Relaxed structures: P-3m1 SrMg2Sb2(0001) on P21/c ZrO2(110)

6 cells of SrMg2Sb2(0001) on 3 of ZrO2(110), with [1-100] along [1-11]; the film is strained by +4.8% and −4.0% in the plane and +0.1% along its normal. The learned potential PET-MAD placed the film on the substrate, for up to three pairs of terminations. DFT then relaxed up to 6 Å on each side of the interface, with the rest of the substrate held and the rest of the film rigid, and the same atoms of each slab alone.

The interface (36 Mg, 120 O, 36 Sb, 18 Sr and 60 Zr atoms), relaxed in r2SCAN+rVV10:
270
Lattice="4.4875 7.2795 0 -11.467 7.2795 0 0 0 53.76" pbc="T T F"
O -2.538 4.173 7
O -8.686 11.453 7
O -3.368 11.453 7
O -5.057 4.269 7.055
O 0.261 4.269 7.055
O -7.554 7.166 7.13
O -2.236 7.166 7.13
O 3.083 7.166 7.13
O -5.888 11.549 7.055
O -10.162 7.774 7.336
O -4.844 7.774 7.336
O 0.474 7.774 7.336
Zr -3.884 2.585 7.373
Zr 1.434 2.585 7.373
Zr -4.715 9.865 7.373
Zr -9.099 5.926 7.5
Zr -3.781 5.926 7.5
Zr 1.537 5.926 7.5
O -0.243 2.266 8.495
O -6.391 9.546 8.495
O -1.073 9.546 8.495
Zr -1.214 4.085 8.627
Zr -7.363 11.365 8.627
Zr -2.045 11.365 8.627
Zr -6.528 7.501 8.781
Zr -1.21 7.501 8.781
Zr 4.108 7.501 8.781
O -2.883 2.708 9.024
O -9.032 9.987 9.024
O -3.714 9.987 9.024
O -5.261 5.817 9.091
O 0.057 5.817 9.091
O -6.092 13.097 9.091
O -7.942 5.721 9.206
O -2.624 5.721 9.206
O 2.694 5.721 9.206
O -7.729 7.93 10.554
O -2.41 7.93 10.554
O 2.908 7.93 10.554
O -10.381 8.019 10.635
O -5.063 8.019 10.635
O 0.255 8.019 10.635
O -1.221 3.644 10.725
O -7.37 10.924 10.725
O -2.052 10.924 10.725
Zr -9.193 6.253 10.866
Zr -3.875 6.253 10.866
Zr 1.443 6.253 10.866
Zr -2.947 2.401 11.069
Zr -9.096 9.68 11.069
Zr -3.778 9.68 11.069
O -3.881 4.216 11.309
O 1.438 4.216 11.309
O -4.711 11.495 11.309
O -5.623 5.966 12.038
O -0.305 5.966 12.038
O -6.454 13.246 12.038
Zr -0.359 0.512 12.347
Zr -6.508 7.791 12.347
Zr -1.19 7.791 12.347
Zr -5.623 3.964 12.539
Zr -0.304 3.964 12.539
Zr -6.453 11.244 12.539
O -8.283 6.591 12.646
O -2.964 6.591 12.646
O 2.354 6.591 12.646
O -1.732 2.24 12.807
O 0.927 2.185 12.754
O -7.88 9.519 12.807
O -5.221 9.465 12.754
O -2.562 9.519 12.807
O 0.097 9.465 12.754
O -6.909 4.419 14.2
O -1.591 4.419 14.2
O -7.74 11.699 14.2
O -4.25 4.474 14.253
O 1.068 4.474 14.253
O -5.081 11.753 14.253
O -6.507 7.347 14.362
O -1.189 7.347 14.362
O 4.129 7.347 14.362
Zr -3.018 2.695 14.468
Zr -9.167 9.974 14.468
Zr -3.849 9.974 14.468
Zr -8.282 6.147 14.661
Zr -2.963 6.147 14.661
Zr 2.355 6.147 14.661
O -9.166 7.972 14.969
O -3.848 7.972 14.969
O 1.47 7.972 14.969
O 0.525 2.43 15.676
O -5.623 9.709 15.676
O -0.305 9.709 15.676
Zr -5.677 4.255 15.985
Zr -0.359 4.255 15.985
Zr -6.508 11.535 15.985
Zr -10.941 7.707 16.177
Zr -5.623 7.707 16.177
Zr -0.304 7.707 16.177
O -2.134 3.055 16.284
O -8.283 10.335 16.284
O -2.964 10.335 16.284
O -4.391 5.928 16.392
O 0.927 5.928 16.392
O -7.05 5.983 16.445
O -1.732 5.983 16.445
O 3.587 5.983 16.445
O -5.221 13.208 16.392
O -0.76 0.883 17.838
O -6.909 8.162 17.838
O -1.591 8.162 17.838
O -9.568 8.217 17.892
O -4.25 8.217 17.892
O 1.068 8.217 17.892
O -5.676 3.811 18
O -0.358 3.811 18
O -6.507 11.09 18
Zr -8.336 6.438 18.106
Zr -3.018 6.438 18.106
Zr 2.3 6.438 18.106
Zr -2.133 2.611 18.299
Zr -8.282 9.89 18.299
Zr -2.964 9.89 18.299
O -3.017 4.436 18.608
O 2.301 4.436 18.608
O -3.848 11.716 18.608
O -4.804 6.18 19.312
O 0.526 6.176 19.327
O -5.602 13.451 19.33
Zr -10.988 7.996 19.648
Zr -5.696 8.003 19.628
Zr -0.357 7.994 19.605
Zr -4.766 4.168 19.783
Zr 0.544 4.162 19.824
Zr -5.618 11.427 19.78
O -7.47 6.796 19.941
O -2.159 6.821 19.931
O 3.204 6.79 19.922
O -3.557 2.372 19.997
O -9.709 9.669 20.038
O -0.896 2.467 20.09
O -7.062 9.724 20.096
O -4.388 9.655 20.052
O -1.737 9.748 20.099
O -3.396 4.637 21.436
O -6.058 4.663 21.434
O -6.85 11.912 21.392
O 1.881 4.64 21.511
O -0.767 4.661 21.505
O -0.413 7.64 21.622
O -4.242 11.845 21.597
O -10.985 7.633 21.672
O -5.741 7.639 21.659
Zr -2.965 10.173 21.746
Zr -2.161 2.909 21.756
Zr -8.354 10.212 21.847
Zr 3.22 6.318 21.947
Zr -7.467 6.405 21.966
Zr -2.128 6.359 21.962
O 2.309 8.147 22.235
O -3.101 8.208 22.297
O -8.341 8.223 22.351
O -3.947 2.625 22.875
O 1.341 2.652 23.129
Zr -4.846 4.425 23.103
Zr -5.712 11.793 23.18
Zr 0.383 4.435 23.294
Zr 0.614 7.848 23.355
O -3.609 6.029 23.454
Zr -4.761 7.741 23.463
O -2.059 10.547 23.502
O -1.303 3.224 23.576
O -8.902 6.145 23.63
O 1.774 6.055 23.619
Zr -10.127 7.876 23.556
O -4.903 9.888 23.579
O -7.599 10.996 23.569
O -6.974 13.437 23.59
O -6.202 6.176 23.688
O -0.861 6.337 23.696
Mg 3.132 5.186 24.943
Mg -7.56 6.478 25.131
Mg -2.274 9.858 25.293
Mg -1.398 2.447 25.41
Mg -1.304 6.595 25.621
Mg -5.307 9.782 25.779
Sb 0.313 9.197 26.12
Sb -7.911 9.066 26.171
Sb 0.288 4.507 26.442
Sb 4.352 7.345 26.357
Sb -3.833 7.416 26.398
Sb -3.596 11.736 26.811
Sr 1.575 7 28.349
Sr -2.673 4.566 28.398
Sr 1.216 2.12 28.494
Sr -6.523 7.026 28.505
Sr -6.295 11.988 28.469
Sr -2.312 9.41 28.663
Sb -1.532 2.128 30.496
Sb -5.354 4.555 30.496
Sb 2.623 4.555 30.496
Sb -9.176 6.981 30.496
Sb -1.199 6.981 30.496
Sb -5.021 9.408 30.496
Mg -0.072 4.516 31.396
Mg -3.895 6.942 31.396
Mg 4.083 6.942 31.396
Mg -7.717 9.369 31.396
Mg 0.26 9.369 31.396
Mg -3.562 11.796 31.396
Mg -1.502 2.155 33.392
Mg -5.324 4.581 33.392
Mg 2.653 4.581 33.392
Mg -9.147 7.008 33.392
Mg -1.169 7.008 33.392
Mg -4.992 9.434 33.392
Sb -0.044 4.542 34.292
Sb -3.867 6.969 34.292
Sb 4.111 6.969 34.292
Sb -7.689 9.395 34.292
Sb 0.288 9.395 34.292
Sb -3.534 11.822 34.292
Sr 1.124 2.121 36.313
Sr -2.699 4.548 36.313
Sr -6.521 6.974 36.313
Sr 1.456 6.974 36.313
Sr -2.366 9.401 36.313
Sr -6.188 11.827 36.313
Sb -1.532 2.128 38.331
Sb -5.354 4.555 38.331
Sb 2.623 4.555 38.331
Sb -9.176 6.981 38.331
Sb -1.199 6.981 38.331
Sb -5.021 9.408 38.331
Mg -0.072 4.516 39.231
Mg -3.895 6.942 39.231
Mg 4.083 6.942 39.231
Mg -7.717 9.369 39.231
Mg 0.26 9.369 39.231
Mg -3.562 11.796 39.231
Mg -1.502 2.155 41.227
Mg -5.324 4.581 41.227
Mg 2.653 4.581 41.227
Mg -9.147 7.008 41.227
Mg -1.169 7.008 41.227
Mg -4.992 9.434 41.227
Sb -0.044 4.542 42.128
Sb -3.867 6.969 42.128
Sb 4.111 6.969 42.128
Sb -7.689 9.395 42.128
Sb 0.288 9.395 42.128
Sb -3.534 11.822 42.128
Sr 1.097 2.088 44.119
Sr -2.725 4.515 44.119
Sr -6.548 6.941 44.119
Sr 1.43 6.941 44.119
Sr -2.393 9.368 44.119
Sr -6.215 11.794 44.119
Sb -1.544 2.118 46.235
Sb -5.366 4.545 46.235
Sb 2.611 4.545 46.235
Sb -9.188 6.971 46.235
Sb -1.211 6.971 46.235
Sb -5.033 9.398 46.235
Mg -0.091 4.498 46.787
Mg -3.913 6.924 46.787
Mg 4.064 6.924 46.787
Mg -7.735 9.351 46.787
Mg 0.242 9.351 46.787
Mg -3.58 11.777 46.787

The strained slab of P-3m1 SrMg2Sb2(0001) alone (36 Mg, 36 Sb and 18 Sr atoms), relaxed in r2SCAN+rVV10:
90
Lattice="4.4875 7.2795 0 -11.467 7.2795 0 0 0 34.56" pbc="T T F"
Mg -1.403 2.112 6.806
Mg -5.226 4.54 6.805
Mg 2.752 4.538 6.804
Mg -9.047 6.964 6.805
Mg -1.071 6.967 6.806
Mg -4.891 9.391 6.804
Sb 0.052 4.489 7.356
Sb -3.768 6.915 7.355
Sb 4.207 6.913 7.354
Sb -7.593 9.342 7.353
Sb 0.383 9.343 7.353
Sb -3.439 11.768 7.355
Sr 1.239 2.093 9.472
Sr -2.583 4.52 9.473
Sr -6.405 6.946 9.472
Sr 1.57 6.944 9.471
Sr -2.25 9.374 9.473
Sr -6.073 11.798 9.472
Sb -1.442 2.068 11.465
Sb -5.264 4.494 11.465
Sb 2.713 4.494 11.465
Sb -9.086 6.921 11.465
Sb -1.109 6.921 11.465
Sb -4.931 9.347 11.465
Mg 0.017 4.455 12.365
Mg -3.805 6.882 12.365
Mg 4.172 6.882 12.365
Mg -7.627 9.308 12.365
Mg 0.35 9.308 12.365
Mg -3.472 11.735 12.365
Mg -1.412 2.094 14.361
Mg -5.235 4.521 14.361
Mg 2.743 4.521 14.361
Mg -9.057 6.947 14.361
Mg -1.08 6.947 14.361
Mg -4.902 9.374 14.361
Sb 0.045 4.481 15.262
Sb -3.777 6.908 15.262
Sb 4.2 6.908 15.262
Sb -7.599 9.334 15.262
Sb 0.378 9.334 15.262
Sb -3.444 11.761 15.262
Sr 1.214 2.061 17.282
Sr -2.609 4.487 17.282
Sr -6.431 6.914 17.282
Sr 1.546 6.914 17.282
Sr -2.276 9.34 17.282
Sr -6.099 11.767 17.282
Sb -1.442 2.068 19.3
Sb -5.264 4.494 19.3
Sb 2.713 4.494 19.3
Sb -9.086 6.921 19.3
Sb -1.109 6.921 19.3
Sb -4.931 9.347 19.3
Mg 0.017 4.455 20.2
Mg -3.805 6.882 20.2
Mg 4.172 6.882 20.2
Mg -7.627 9.308 20.2
Mg 0.35 9.308 20.2
Mg -3.472 11.735 20.2
Mg -1.412 2.094 22.196
Mg -5.235 4.521 22.196
Mg 2.743 4.521 22.196
Mg -9.057 6.947 22.196
Mg -1.08 6.947 22.196
Mg -4.902 9.374 22.196
Sb 0.045 4.481 23.097
Sb -3.777 6.908 23.097
Sb 4.2 6.908 23.097
Sb -7.599 9.334 23.097
Sb 0.378 9.334 23.097
Sb -3.444 11.761 23.097
Sr 1.187 2.028 25.088
Sr -2.636 4.454 25.088
Sr -6.458 6.881 25.088
Sr 1.519 6.881 25.088
Sr -2.303 9.307 25.088
Sr -6.125 11.734 25.088
Sb -1.454 2.058 27.204
Sb -5.276 4.484 27.204
Sb 2.701 4.484 27.204
Sb -9.098 6.911 27.204
Sb -1.121 6.911 27.204
Sb -4.944 9.337 27.204
Mg -0.001 4.437 27.756
Mg -3.823 6.863 27.756
Mg 4.154 6.863 27.756
Mg -7.646 9.29 27.756
Mg 0.332 9.29 27.756
Mg -3.491 11.716 27.756
